Relaxed structures from a DFT study of an adlayer of CHC on Si/Ti-terminated Ti5Si3(0001)

They can include metastable forms and reference structures, such as a clean host or a free molecule. Learned potentials proposed many of the starting structures, and made any amorphous part.

A slab (C2HSi36Ti54, net moment 1.4 μB), relaxed in rev-vdW-DF2 with the first 48 atoms held:
93
Lattice="12.894 0 0 -6.447 11.1665 0 0 0 25" pbc="T T F"
Si 6.447 0.807 6
Si 2.525 1.458 6
Si 10.369 1.458 6
Ti 0 1.858 6
Ti 4.838 2.793 6
Ti 8.056 2.793 6
Si 0 4.529 6
Si 3.922 5.18 6
Si 8.972 5.18 6
Ti 6.447 5.58 6
Ti -1.609 6.515 6
Ti 1.609 6.515 6
Si 6.447 8.251 6
Si -2.525 8.902 6
Si 2.525 8.902 6
Ti 0 9.303 6
Ti -4.838 10.237 6
Ti 4.838 10.237 6
Ti 4.298 0 7.276
Ti 8.596 0 7.276
Ti -2.149 3.722 7.276
Ti 2.149 3.722 7.276
Ti -4.298 7.444 7.276
Ti 4.298 7.444 7.276
Ti 1.609 0.929 8.552
Ti 11.285 0.929 8.552
Ti 6.447 1.864 8.552
Si 3.922 2.264 8.552
Si 8.972 2.264 8.552
Si 0 2.915 8.552
Ti 4.838 4.651 8.552
Ti 8.056 4.651 8.552
Ti 0 5.586 8.552
Si -2.525 5.987 8.552
Si 2.525 5.987 8.552
Si 6.447 6.637 8.552
Ti -1.609 8.373 8.552
Ti 1.609 8.373 8.552
Ti 6.447 9.308 8.552
Si -3.922 9.709 8.552
Si 3.922 9.709 8.552
Si 0 10.36 8.552
Ti 4.298 0 9.829
Ti 8.596 0 9.829
Ti -2.149 3.722 9.829
Ti 2.149 3.722 9.829
Ti -4.298 7.444 9.829
Ti 4.298 7.444 9.829
Ti -1.586 6.544 11.008
Ti 1.585 6.545 11.007
Si 6.447 0.793 11.084
Si 2.552 1.47 11.084
Si 10.341 1.471 11.085
Ti 0 1.831 11.091
Ti 4.856 2.825 11.083
Ti 8.037 2.825 11.082
Si 0 4.512 11.137
Si 3.873 5.211 11.139
Si 9.02 5.21 11.139
Ti 6.447 5.555 11.095
Si 6.447 8.24 11.055
Si -2.566 8.926 11.105
Si 2.566 8.925 11.104
Ti 0 9.277 11.102
Ti -4.871 10.265 11.069
Ti 4.87 10.265 11.07
Ti 4.313 0.017 12.534
Ti 8.582 0.015 12.534
Ti 2.136 3.658 12.544
Ti 10.759 3.66 12.544
Ti 4.379 7.476 12.534
Ti 8.515 7.474 12.534
Ti 6.448 1.875 13.45
Ti 6.448 9.316 13.449
Ti 1.635 0.946 13.473
Ti 11.26 0.946 13.472
Ti 4.868 4.632 13.481
Ti 8.027 4.632 13.481
Si -2.597 5.949 13.492
Si 2.598 5.948 13.488
Ti -1.602 8.328 13.503
Ti 1.603 8.328 13.503
Ti 0.001 5.793 13.581
Si -3.947 9.737 13.649
Si 3.966 2.279 13.706
Si 8.93 2.279 13.703
Si 0 2.869 13.708
Si 3.95 9.738 13.651
Si 0 10.31 13.706
Si 6.447 6.586 13.759
C 0.001 7.454 14.615
C 0 8.813 14.988
H -0.001 9.153 16.033

A slab (C2HSi36Ti54, net moment 2.2 μB), relaxed in rev-vdW-DF2 with the first 48 atoms held:
93
Lattice="12.894 0 0 -6.447 11.1665 0 0 0 25" pbc="T T F"
Si 6.447 0.807 6
Si 2.525 1.458 6
Si 10.369 1.458 6
Ti 0 1.858 6
Ti 4.838 2.793 6
Ti 8.056 2.793 6
Si 0 4.529 6
Si 3.922 5.18 6
Si 8.972 5.18 6
Ti 6.447 5.58 6
Ti -1.609 6.515 6
Ti 1.609 6.515 6
Si 6.447 8.251 6
Si -2.525 8.902 6
Si 2.525 8.902 6
Ti 0 9.303 6
Ti -4.838 10.237 6
Ti 4.838 10.237 6
Ti 4.298 0 7.276
Ti 8.596 0 7.276
Ti -2.149 3.722 7.276
Ti 2.149 3.722 7.276
Ti -4.298 7.444 7.276
Ti 4.298 7.444 7.276
Ti 1.609 0.929 8.552
Ti 11.285 0.929 8.552
Ti 6.447 1.864 8.552
Si 3.922 2.264 8.552
Si 8.972 2.264 8.552
Si 0 2.915 8.552
Ti 4.838 4.651 8.552
Ti 8.056 4.651 8.552
Ti 0 5.586 8.552
Si -2.525 5.987 8.552
Si 2.525 5.987 8.552
Si 6.447 6.637 8.552
Ti -1.609 8.373 8.552
Ti 1.609 8.373 8.552
Ti 6.447 9.308 8.552
Si -3.922 9.709 8.552
Si 3.922 9.709 8.552
Si 0 10.36 8.552
Ti 4.298 0 9.829
Ti 8.596 0 9.829
Ti -2.149 3.722 9.829
Ti 2.149 3.722 9.829
Ti -4.298 7.444 9.829
Ti 4.298 7.444 9.829
Ti 0.001 1.814 11.026
Ti 4.876 10.258 11.026
Si 6.44 0.773 11.092
Si 2.556 1.473 11.09
Si 10.344 1.472 11.106
Ti 4.867 2.805 11.078
Ti 8.027 2.81 11.09
Si 0.004 4.47 11.133
Si 3.904 5.191 11.073
Si 8.997 5.203 11.092
Ti 6.451 5.549 11.078
Ti -1.569 6.513 11.075
Ti 1.583 6.53 11.079
Si 6.449 8.217 11.09
Si -2.538 8.909 11.09
Si 2.578 8.928 11.133
Ti 0.022 9.269 11.075
Ti -4.849 10.244 11.093
Ti 8.567 0.04 12.54
Ti 2.204 3.733 12.538
Ti 10.696 3.727 12.54
Ti 4.316 7.391 12.538
Ti -4.298 7.479 12.534
Ti -2.178 11.149 12.534
Ti 11.387 0.87 13.486
Ti 1.592 0.976 13.517
Ti 6.455 1.836 13.47
Si -0.002 2.989 13.527
Ti 4.827 4.657 13.462
Ti 8.084 4.658 13.47
Ti -0.004 5.629 13.468
Ti -1.6 8.368 13.455
Ti 1.57 8.355 13.468
Ti 6.398 9.299 13.517
Si 3.857 9.674 13.527
Si 3.976 2.28 13.685
Si 8.942 2.281 13.72
Si -2.503 6.012 13.671
Si 2.49 6.006 13.699
Si 6.46 6.583 13.684
Si -0.011 10.328 13.671
Si -3.948 9.724 13.79
C -5.301 10.504 14.74
C 12.842 0.03 14.772
H 12.329 0.326 15.716

A slab (C8H4Si36Ti54, net moment 1.1 μB), relaxed in rev-vdW-DF2 with the first 48 atoms held:
102
Lattice="12.894 0 0 -6.447 11.1665 0 0 0 25" pbc="T T F"
Si 6.447 0.807 6
Si 2.525 1.458 6
Si 10.369 1.458 6
Ti 0 1.858 6
Ti 4.838 2.793 6
Ti 8.056 2.793 6
Si 0 4.529 6
Si 3.922 5.18 6
Si 8.972 5.18 6
Ti 6.447 5.58 6
Ti -1.609 6.515 6
Ti 1.609 6.515 6
Si 6.447 8.251 6
Si -2.525 8.902 6
Si 2.525 8.902 6
Ti 0 9.303 6
Ti -4.838 10.237 6
Ti 4.838 10.237 6
Ti 4.298 0 7.276
Ti 8.596 0 7.276
Ti -2.149 3.722 7.276
Ti 2.149 3.722 7.276
Ti -4.298 7.444 7.276
Ti 4.298 7.444 7.276
Ti 1.609 0.929 8.552
Ti 11.285 0.929 8.552
Ti 6.447 1.864 8.552
Si 3.922 2.264 8.552
Si 8.972 2.264 8.552
Si 0 2.915 8.552
Ti 4.838 4.651 8.552
Ti 8.056 4.651 8.552
Ti 0 5.586 8.552
Si -2.525 5.987 8.552
Si 2.525 5.987 8.552
Si 6.447 6.637 8.552
Ti -1.609 8.373 8.552
Ti 1.609 8.373 8.552
Ti 6.447 9.308 8.552
Si -3.922 9.709 8.552
Si 3.922 9.709 8.552
Si 0 10.36 8.552
Ti 4.298 0 9.829
Ti 8.596 0 9.829
Ti -2.149 3.722 9.829
Ti 2.149 3.722 9.829
Ti -4.298 7.444 9.829
Ti 4.298 7.444 9.829
Ti 8.005 2.813 10.998
Ti 1.563 6.555 10.982
Ti -0.018 9.299 11.028
Ti -4.859 10.272 11.004
Ti 4.853 10.282 11.032
Si 6.426 0.791 11.144
Si 2.538 1.47 11.063
Si 10.303 1.5 11.137
Ti -0.025 1.829 11.074
Ti 4.822 2.824 11.058
Si 0.002 4.527 11.101
Si 8.979 5.18 11.076
Ti 6.422 5.562 11.14
Ti -1.598 6.543 11.122
Si 6.471 8.262 11.095
Si -2.585 8.924 11.145
Si 3.86 5.212 11.186
Si 2.563 8.927 11.174
Ti 4.252 0.028 12.512
Ti 8.564 0.007 12.513
Ti 2.065 3.659 12.489
Ti -2.125 3.802 12.521
Ti 8.569 7.336 12.547
Ti 4.476 7.458 12.494
Ti 1.492 0.805 13.411
Si 2.625 6.176 13.369
Ti 11.258 0.838 13.517
Ti 6.454 2.119 13.531
Si 9.035 2.254 13.499
Ti 8.018 4.603 13.513
Ti -1.55 8.371 13.519
Si -3.895 9.627 13.491
Si 3.818 9.635 13.524
Si 3.882 2.231 13.572
Si -0.091 2.798 13.643
Ti 1.359 8.35 13.559
Ti 6.42 9.478 13.631
Si -0.048 10.478 13.555
Ti 4.691 4.608 13.735
Ti 0.209 5.539 13.691
Si -2.439 5.998 13.771
Si 6.451 6.595 13.835
C 2.145 4.674 14.342
C 6.451 3.729 14.643
C -0.009 7.469 14.649
C 6.42 11.151 14.641
C 2.977 3.589 14.71
C -0.017 1.357 14.969
C -1.158 6.761 15.043
C 6.452 5.068 15.065
H 2.724 3.001 15.607
H -0.009 1.73 16.003
H 6.48 5.373 16.121
H -1.451 6.614 16.092

A slab (C8H4Si36Ti54, net moment 1.1 μB), relaxed in rev-vdW-DF2 with the first 48 atoms held:
102
Lattice="12.894 0 0 -6.447 11.1665 0 0 0 25" pbc="T T F"
Si 6.447 0.807 6
Si 2.525 1.458 6
Si 10.369 1.458 6
Ti 0 1.858 6
Ti 4.838 2.793 6
Ti 8.056 2.793 6
Si 0 4.529 6
Si 3.922 5.18 6
Si 8.972 5.18 6
Ti 6.447 5.58 6
Ti -1.609 6.515 6
Ti 1.609 6.515 6
Si 6.447 8.251 6
Si -2.525 8.902 6
Si 2.525 8.902 6
Ti 0 9.303 6
Ti -4.838 10.237 6
Ti 4.838 10.237 6
Ti 4.298 0 7.276
Ti 8.596 0 7.276
Ti -2.149 3.722 7.276
Ti 2.149 3.722 7.276
Ti -4.298 7.444 7.276
Ti 4.298 7.444 7.276
Ti 1.609 0.929 8.552
Ti 11.285 0.929 8.552
Ti 6.447 1.864 8.552
Si 3.922 2.264 8.552
Si 8.972 2.264 8.552
Si 0 2.915 8.552
Ti 4.838 4.651 8.552
Ti 8.056 4.651 8.552
Ti 0 5.586 8.552
Si -2.525 5.987 8.552
Si 2.525 5.987 8.552
Si 6.447 6.637 8.552
Ti -1.609 8.373 8.552
Ti 1.609 8.373 8.552
Ti 6.447 9.308 8.552
Si -3.922 9.709 8.552
Si 3.922 9.709 8.552
Si 0 10.36 8.552
Ti 4.298 0 9.829
Ti 8.596 0 9.829
Ti -2.149 3.722 9.829
Ti 2.149 3.722 9.829
Ti -4.298 7.444 9.829
Ti 4.298 7.444 9.829
Ti -0.024 1.819 11.008
Ti 8.006 2.78 11.004
Ti 6.41 5.534 11.004
Ti -0.034 9.257 11.002
Ti -4.88 10.226 11.02
Si 6.454 0.734 11.137
Si 2.511 1.449 11.085
Ti 4.869 2.797 11.113
Si 3.876 5.201 11.133
Si 8.937 5.176 11.057
Ti -1.609 6.524 11.12
Ti 1.565 6.482 11.054
Si 6.462 8.182 11.143
Si -2.578 8.928 11.135
Si 2.506 8.887 11.077
Ti 4.852 10.235 11.13
Si 10.32 1.493 11.153
Si -0.01 4.472 11.166
Ti 4.252 0.056 12.502
Ti -2.244 3.895 12.483
Ti -4.21 7.331 12.532
Ti 4.283 7.539 12.504
Ti 2.209 11.083 12.519
Ti 2.239 3.645 12.559
Si -0.173 2.928 13.44
Ti 11.313 0.859 13.522
Ti 6.515 1.906 13.508
Si 9.056 2.225 13.472
Ti 4.891 4.632 13.518
Si 2.589 6.063 13.479
Si 6.445 6.694 13.481
Ti 1.383 8.328 13.538
Ti -1.538 8.367 13.516
Ti 6.477 9.331 13.529
Si -3.873 9.654 13.499
Si -0.024 10.448 13.488
Ti 1.401 0.827 13.583
Ti 7.868 4.541 13.576
Si 4.036 2.234 13.729
Ti 0.087 5.535 13.668
Si 3.952 9.696 13.803
Si -2.46 6.015 13.869
C 1.078 3.765 14.363
C 6.455 3.718 14.644
C 2.102 4.661 14.653
C 0.023 7.501 14.661
C 6.446 11.153 14.662
C 5.287 3.017 15.009
C 5.288 10.454 15.044
C -1.121 6.801 15.077
H 2.637 4.644 15.616
H 4.992 2.835 16.053
H -1.398 6.665 16.133
H 4.996 10.279 16.089

A slab (C8H4Si36Ti54, net moment 1.1 μB), relaxed in rev-vdW-DF2 with the first 48 atoms held:
102
Lattice="12.894 0 0 -6.447 11.1665 0 0 0 25" pbc="T T F"
Si 6.447 0.807 6
Si 2.525 1.458 6
Si 10.369 1.458 6
Ti 0 1.858 6
Ti 4.838 2.793 6
Ti 8.056 2.793 6
Si 0 4.529 6
Si 3.922 5.18 6
Si 8.972 5.18 6
Ti 6.447 5.58 6
Ti -1.609 6.515 6
Ti 1.609 6.515 6
Si 6.447 8.251 6
Si -2.525 8.902 6
Si 2.525 8.902 6
Ti 0 9.303 6
Ti -4.838 10.237 6
Ti 4.838 10.237 6
Ti 4.298 0 7.276
Ti 8.596 0 7.276
Ti -2.149 3.722 7.276
Ti 2.149 3.722 7.276
Ti -4.298 7.444 7.276
Ti 4.298 7.444 7.276
Ti 1.609 0.929 8.552
Ti 11.285 0.929 8.552
Ti 6.447 1.864 8.552
Si 3.922 2.264 8.552
Si 8.972 2.264 8.552
Si 0 2.915 8.552
Ti 4.838 4.651 8.552
Ti 8.056 4.651 8.552
Ti 0 5.586 8.552
Si -2.525 5.987 8.552
Si 2.525 5.987 8.552
Si 6.447 6.637 8.552
Ti -1.609 8.373 8.552
Ti 1.609 8.373 8.552
Ti 6.447 9.308 8.552
Si -3.922 9.709 8.552
Si 3.922 9.709 8.552
Si 0 10.36 8.552
Ti 4.298 0 9.829
Ti 8.596 0 9.829
Ti -2.149 3.722 9.829
Ti 2.149 3.722 9.829
Ti -4.298 7.444 9.829
Ti 4.298 7.444 9.829
Ti -0.032 1.822 11.031
Ti 8.014 2.827 10.998
Ti -1.615 6.532 11.029
Ti 1.551 6.535 10.982
Ti -4.879 10.238 11.004
Si 6.45 0.801 11.075
Si 2.528 1.431 11.097
Si 10.299 1.493 11.137
Ti 4.841 2.824 11.142
Si 8.975 5.205 11.145
Ti 6.413 5.578 11.056
Si 6.443 8.233 11.062
Si -2.575 8.942 11.145
Si 2.527 8.901 11.103
Ti -0.019 9.28 11.121
Ti 4.849 10.272 11.076
Si -0.003 4.482 11.175
Si 3.863 5.219 11.187
Ti 4.378 0.075 12.547
Ti 2.224 3.563 12.496
Ti 10.723 3.744 12.513
Ti 4.31 7.547 12.489
Ti 8.547 7.469 12.512
Ti 2.089 11.105 12.521
Si 2.412 5.807 13.37
Ti 6.494 9.471 13.411
Ti 11.349 0.996 13.518
Ti 6.469 1.918 13.514
Si 9.011 2.213 13.499
Si 0.01 3.04 13.525
Ti 7.836 4.516 13.53
Ti -1.578 8.321 13.518
Si -3.839 9.725 13.491
Ti 1.445 0.865 13.63
Ti -0.104 5.811 13.561
Si -2.652 5.966 13.554
Si 6.454 6.688 13.572
Si 3.976 9.844 13.643
Ti 4.804 4.795 13.734
Ti 1.755 8.215 13.694
Si 3.958 2.278 13.835
Si 0.031 10.278 13.771
C 3.466 6.989 14.346
C -0.003 0.029 14.641
C 6.441 3.712 14.642
C -0.027 7.438 14.65
C 4.82 6.786 14.712
C 0.01 8.787 15.043
C 5.262 10.498 14.97
C 5.282 3.041 15.065
H 5.208 7.292 15.61
H 4.941 10.305 16.003
H 5.032 2.864 16.121
H -0.009 9.115 16.092

A slab (C10H5Si36Ti54, net moment 1.2 μB), relaxed in rev-vdW-DF2 with the first 48 atoms held:
105
Lattice="12.894 0 0 -6.447 11.1665 0 0 0 25" pbc="T T F"
Si 6.447 0.807 6
Si 2.525 1.458 6
Si 10.369 1.458 6
Ti 0 1.858 6
Ti 4.838 2.793 6
Ti 8.056 2.793 6
Si 0 4.529 6
Si 3.922 5.18 6
Si 8.972 5.18 6
Ti 6.447 5.58 6
Ti -1.609 6.515 6
Ti 1.609 6.515 6
Si 6.447 8.251 6
Si -2.525 8.902 6
Si 2.525 8.902 6
Ti 0 9.303 6
Ti -4.838 10.237 6
Ti 4.838 10.237 6
Ti 4.298 0 7.276
Ti 8.596 0 7.276
Ti -2.149 3.722 7.276
Ti 2.149 3.722 7.276
Ti -4.298 7.444 7.276
Ti 4.298 7.444 7.276
Ti 1.609 0.929 8.552
Ti 11.285 0.929 8.552
Ti 6.447 1.864 8.552
Si 3.922 2.264 8.552
Si 8.972 2.264 8.552
Si 0 2.915 8.552
Ti 4.838 4.651 8.552
Ti 8.056 4.651 8.552
Ti 0 5.586 8.552
Si -2.525 5.987 8.552
Si 2.525 5.987 8.552
Si 6.447 6.637 8.552
Ti -1.609 8.373 8.552
Ti 1.609 8.373 8.552
Ti 6.447 9.308 8.552
Si -3.922 9.709 8.552
Si 3.922 9.709 8.552
Si 0 10.36 8.552
Ti 4.298 0 9.829
Ti 8.596 0 9.829
Ti -2.149 3.722 9.829
Ti 2.149 3.722 9.829
Ti -4.298 7.444 9.829
Ti 4.298 7.444 9.829
Ti 8.061 2.842 11.017
Si -0.022 4.558 11.045
Ti -1.592 6.575 10.992
Ti 1.55 6.593 10.972
Si 6.459 8.273 11.046
Ti -4.845 10.291 11.016
Ti 4.856 10.277 11.002
Si 6.459 0.852 11.101
Si 2.572 1.486 11.143
Ti 0.002 1.839 11.131
Ti 4.845 2.839 11.052
Si 9.039 5.204 11.131
Ti 6.453 5.575 11.129
Si -2.572 8.944 11.126
Ti 0.003 9.318 11.146
Si 10.316 1.478 11.172
Si 3.859 5.216 11.206
Si 2.577 8.919 11.221
Ti 4.416 0.014 12.529
Ti -1.998 3.705 12.527
Ti 1.946 3.686 12.458
Ti 8.527 7.432 12.46
Ti 4.425 7.465 12.523
Ti 2.027 11.145 12.543
Si 2.422 5.874 13.386
Si -3.808 9.628 13.426
Ti 11.373 0.879 13.543
Si 9.083 2.227 13.479
Si 3.827 2.478 13.522
Ti 8.022 4.608 13.502
Ti -0.077 5.841 13.521
Si -2.619 5.956 13.483
Ti -1.536 8.286 13.455
Ti 6.501 9.584 13.493
Si 3.872 9.745 13.504
Ti 6.442 2.129 13.633
Ti 1.776 0.901 13.658
Ti 4.767 4.845 13.755
Si 6.549 6.66 13.774
Ti 1.773 8.277 13.77
Si 0.027 2.865 13.867
Si -0.003 10.371 13.958
C 5.241 0.639 14.41
C 3.638 6.773 14.399
C 3.83 0.829 14.527
C -0.025 7.441 14.645
C 6.434 3.854 14.657
C 3.718 8.136 14.75
C -6.382 11.157 14.655
C 0.078 1.334 15.076
C 6.538 5.208 15.059
C -0.058 8.779 15.089
H 3.211 0.509 15.4
H 4.304 8.462 15.622
H 0.053 1.63 16.136
H 6.634 5.529 16.107
H -0.114 9.041 16.157

A slab (C10H5Si36Ti54, net moment 1.1 μB), relaxed in rev-vdW-DF2 with the first 48 atoms held:
105
Lattice="12.894 0 0 -6.447 11.1665 0 0 0 25" pbc="T T F"
Si 6.447 0.807 6
Si 2.525 1.458 6
Si 10.369 1.458 6
Ti 0 1.858 6
Ti 4.838 2.793 6
Ti 8.056 2.793 6
Si 0 4.529 6
Si 3.922 5.18 6
Si 8.972 5.18 6
Ti 6.447 5.58 6
Ti -1.609 6.515 6
Ti 1.609 6.515 6
Si 6.447 8.251 6
Si -2.525 8.902 6
Si 2.525 8.902 6
Ti 0 9.303 6
Ti -4.838 10.237 6
Ti 4.838 10.237 6
Ti 4.298 0 7.276
Ti 8.596 0 7.276
Ti -2.149 3.722 7.276
Ti 2.149 3.722 7.276
Ti -4.298 7.444 7.276
Ti 4.298 7.444 7.276
Ti 1.609 0.929 8.552
Ti 11.285 0.929 8.552
Ti 6.447 1.864 8.552
Si 3.922 2.264 8.552
Si 8.972 2.264 8.552
Si 0 2.915 8.552
Ti 4.838 4.651 8.552
Ti 8.056 4.651 8.552
Ti 0 5.586 8.552
Si -2.525 5.987 8.552
Si 2.525 5.987 8.552
Si 6.447 6.637 8.552
Ti -1.609 8.373 8.552
Ti 1.609 8.373 8.552
Ti 6.447 9.308 8.552
Si -3.922 9.709 8.552
Si 3.922 9.709 8.552
Si 0 10.36 8.552
Ti 4.298 0 9.829
Ti 8.596 0 9.829
Ti -2.149 3.722 9.829
Ti 2.149 3.722 9.829
Ti -4.298 7.444 9.829
Ti 4.298 7.444 9.829
Ti 0.052 1.846 11.05
Ti 4.883 2.796 11.01
Ti -1.563 6.516 11.012
Ti 0.028 9.281 11.019
Ti 4.892 10.234 11.003
Si 6.446 0.758 11.138
Si 10.39 1.436 11.059
Ti 8.051 2.796 11.11
Si -0.003 4.492 11.13
Si 3.941 5.179 11.091
Ti 6.49 5.573 11.082
Ti 1.597 6.548 11.113
Si 6.454 8.212 11.115
Si -2.514 8.881 11.07
Si 2.579 8.957 11.135
Ti -4.856 10.255 11.106
Si 2.581 1.487 11.159
Si 9.018 5.209 11.159
Ti 8.64 0.132 12.531
Ti 10.634 3.59 12.466
Ti 2.16 3.845 12.535
Ti 4.265 7.412 12.487
Ti -2.213 11.025 12.46
Ti -4.281 7.594 12.563
Si 3.979 2.09 13.448
Si -2.437 5.849 13.436
Ti 6.477 1.966 13.493
Si -0.113 2.953 13.452
Ti 0.07 5.655 13.509
Si 6.35 6.649 13.52
Ti 1.539 8.42 13.503
Ti 6.424 9.397 13.5
Si 3.853 9.667 13.486
Si -0.003 10.452 13.487
Ti 11.428 0.769 13.551
Ti 4.939 4.465 13.595
Ti -1.443 8.252 13.614
Ti 1.588 1.076 13.651
Ti 8.07 4.767 13.671
Si 2.531 6.119 13.722
Si -3.977 9.852 13.786
Si 8.941 2.322 13.857
C 2.644 2.825 14.349
C 9.115 6.527 14.355
C 1.346 3.267 14.623
C 12.84 0.003 14.654
C 6.389 3.72 14.678
C 7.823 6.935 14.671
C 0.009 7.449 14.66
C 1.219 6.819 15.013
C -5.305 10.538 15.045
C 7.584 3.103 15.077
H 1.088 3.745 15.581
H 7.583 7.413 15.633
H 7.862 2.926 16.126
H 1.546 6.657 16.05
H -5.027 10.365 16.096

A slab (C10H5Si36Ti54, net moment 1.1 μB), relaxed in rev-vdW-DF2 with the first 48 atoms held:
105
Lattice="12.894 0 0 -6.447 11.1665 0 0 0 25" pbc="T T F"
Si 6.447 0.807 6
Si 2.525 1.458 6
Si 10.369 1.458 6
Ti 0 1.858 6
Ti 4.838 2.793 6
Ti 8.056 2.793 6
Si 0 4.529 6
Si 3.922 5.18 6
Si 8.972 5.18 6
Ti 6.447 5.58 6
Ti -1.609 6.515 6
Ti 1.609 6.515 6
Si 6.447 8.251 6
Si -2.525 8.902 6
Si 2.525 8.902 6
Ti 0 9.303 6
Ti -4.838 10.237 6
Ti 4.838 10.237 6
Ti 4.298 0 7.276
Ti 8.596 0 7.276
Ti -2.149 3.722 7.276
Ti 2.149 3.722 7.276
Ti -4.298 7.444 7.276
Ti 4.298 7.444 7.276
Ti 1.609 0.929 8.552
Ti 11.285 0.929 8.552
Ti 6.447 1.864 8.552
Si 3.922 2.264 8.552
Si 8.972 2.264 8.552
Si 0 2.915 8.552
Ti 4.838 4.651 8.552
Ti 8.056 4.651 8.552
Ti 0 5.586 8.552
Si -2.525 5.987 8.552
Si 2.525 5.987 8.552
Si 6.447 6.637 8.552
Ti -1.609 8.373 8.552
Ti 1.609 8.373 8.552
Ti 6.447 9.308 8.552
Si -3.922 9.709 8.552
Si 3.922 9.709 8.552
Si 0 10.36 8.552
Ti 4.298 0 9.829
Ti 8.596 0 9.829
Ti -2.149 3.722 9.829
Ti 2.149 3.722 9.829
Ti -4.298 7.444 9.829
Ti 4.298 7.444 9.829
Ti 8.016 2.782 11.009
Ti 6.399 5.554 11.045
Ti -0.024 9.266 11.019
Ti -4.894 10.223 11.023
Si 6.454 0.74 11.128
Si 2.51 1.423 11.068
Si 10.329 1.499 11.141
Ti -0.008 1.865 11.075
Ti 4.873 2.788 11.1
Si -0.012 4.498 11.113
Si 3.879 5.182 11.146
Si 8.946 5.177 11.071
Ti -1.611 6.539 11.115
Ti 1.589 6.502 11.053
Si 6.442 8.194 11.127
Si 2.519 8.887 11.093
Si -2.575 8.951 11.131
Ti 4.854 10.251 11.109
Ti 4.246 0.112 12.524
Ti 2.258 3.53 12.499
Ti -2.207 3.866 12.496
Ti -4.207 7.399 12.505
Ti 2.18 11.104 12.501
Ti 4.288 7.521 12.569
Ti 11.37 0.892 13.482
Ti 6.544 1.917 13.5
Si 9.084 2.199 13.482
Si -0.105 3.004 13.53
Ti -0.05 5.621 13.542
Si 2.423 5.794 13.542
Si 6.572 6.644 13.466
Ti -1.574 8.395 13.523
Ti 6.446 9.34 13.512
Si -3.881 9.696 13.495
Si -0.02 10.428 13.497
Ti 7.937 4.477 13.556
Ti 4.904 4.726 13.603
Ti 1.4 8.252 13.558
Ti 1.413 0.925 13.662
Si 4.087 2.305 13.748
Si 3.938 9.777 13.719
Si -2.53 6.03 13.844
C 1.243 4.288 14.31
C 3.854 6.4 14.365
C 1.609 2.93 14.557
C 5.12 6.899 14.649
C 6.538 3.699 14.663
C -0.02 7.486 14.666
C 6.444 11.135 14.656
C 5.345 3.06 15.043
C 5.256 10.471 15.01
C -1.186 6.822 15.066
H 1.901 2.561 15.562
H 5.375 7.344 15.625
H 4.931 10.298 16.047
H 5.067 2.858 16.088
H -1.477 6.669 16.114

A slab (C10H5Si36Ti54, net moment 1.2 μB), relaxed in rev-vdW-DF2 with the first 48 atoms held:
105
Lattice="12.894 0 0 -6.447 11.1665 0 0 0 25" pbc="T T F"
Si 6.447 0.807 6
Si 2.525 1.458 6
Si 10.369 1.458 6
Ti 0 1.858 6
Ti 4.838 2.793 6
Ti 8.056 2.793 6
Si 0 4.529 6
Si 3.922 5.18 6
Si 8.972 5.18 6
Ti 6.447 5.58 6
Ti -1.609 6.515 6
Ti 1.609 6.515 6
Si 6.447 8.251 6
Si -2.525 8.902 6
Si 2.525 8.902 6
Ti 0 9.303 6
Ti -4.838 10.237 6
Ti 4.838 10.237 6
Ti 4.298 0 7.276
Ti 8.596 0 7.276
Ti -2.149 3.722 7.276
Ti 2.149 3.722 7.276
Ti -4.298 7.444 7.276
Ti 4.298 7.444 7.276
Ti 1.609 0.929 8.552
Ti 11.285 0.929 8.552
Ti 6.447 1.864 8.552
Si 3.922 2.264 8.552
Si 8.972 2.264 8.552
Si 0 2.915 8.552
Ti 4.838 4.651 8.552
Ti 8.056 4.651 8.552
Ti 0 5.586 8.552
Si -2.525 5.987 8.552
Si 2.525 5.987 8.552
Si 6.447 6.637 8.552
Ti -1.609 8.373 8.552
Ti 1.609 8.373 8.552
Ti 6.447 9.308 8.552
Si -3.922 9.709 8.552
Si 3.922 9.709 8.552
Si 0 10.36 8.552
Ti 4.298 0 9.829
Ti 8.596 0 9.829
Ti -2.149 3.722 9.829
Ti 2.149 3.722 9.829
Ti -4.298 7.444 9.829
Ti 4.298 7.444 9.829
Ti 7.976 2.861 10.934
Ti 6.41 5.577 11.032
Ti -1.61 6.531 11.031
Ti 1.543 6.53 10.966
Ti -4.886 10.239 11.007
Si 6.463 0.807 11.138
Si 2.52 1.43 11.102
Ti -0.043 1.816 11.056
Si 0.019 4.483 11.147
Si 8.979 5.224 11.141
Si 6.437 8.233 11.055
Si -2.577 8.945 11.134
Si 2.518 8.892 11.088
Ti -0.02 9.287 11.13
Ti 4.823 10.262 11.09
Si 10.285 1.5 11.185
Ti 4.841 2.816 11.177
Si 3.861 5.205 11.185
Ti 2.225 3.534 12.546
Ti -2.092 3.788 12.466
Ti 4.282 7.495 12.451
Ti 8.54 7.484 12.513
Ti 2.098 11.081 12.547
Ti 4.364 0.101 12.554
Si 8.998 2.453 13.309
Si 2.412 5.816 13.372
Ti 6.482 9.512 13.378
Ti 7.76 4.61 13.495
Si -2.677 5.957 13.549
Ti -1.604 8.304 13.497
Si -3.851 9.738 13.505
Si -0.019 2.995 13.577
Ti -0.112 5.789 13.567
Si 6.406 6.737 13.55
Si 3.969 9.751 13.631
Ti 1.383 0.843 13.676
Ti 11.1 1.026 13.735
Ti 4.851 4.728 13.693
Ti 1.731 8.19 13.652
Ti 6.612 1.762 13.753
Si -0.004 10.254 13.758
Si 3.997 2.248 13.902
C 8.934 0.98 14.403
C 3.393 7.175 14.356
C -0.061 7.42 14.64
C 12.785 0.017 14.652
C 6.45 3.726 14.654
C 4.697 6.697 14.681
C 7.792 0.332 14.869
C 0.005 8.762 15.036
C 5.202 10.405 14.985
C 5.312 3.032 15.111
H 5.169 7.125 15.585
H 1.404 10.848 15.751
H 4.933 10.142 16.019
H -0.022 9.085 16.089
H 5.079 2.898 16.178
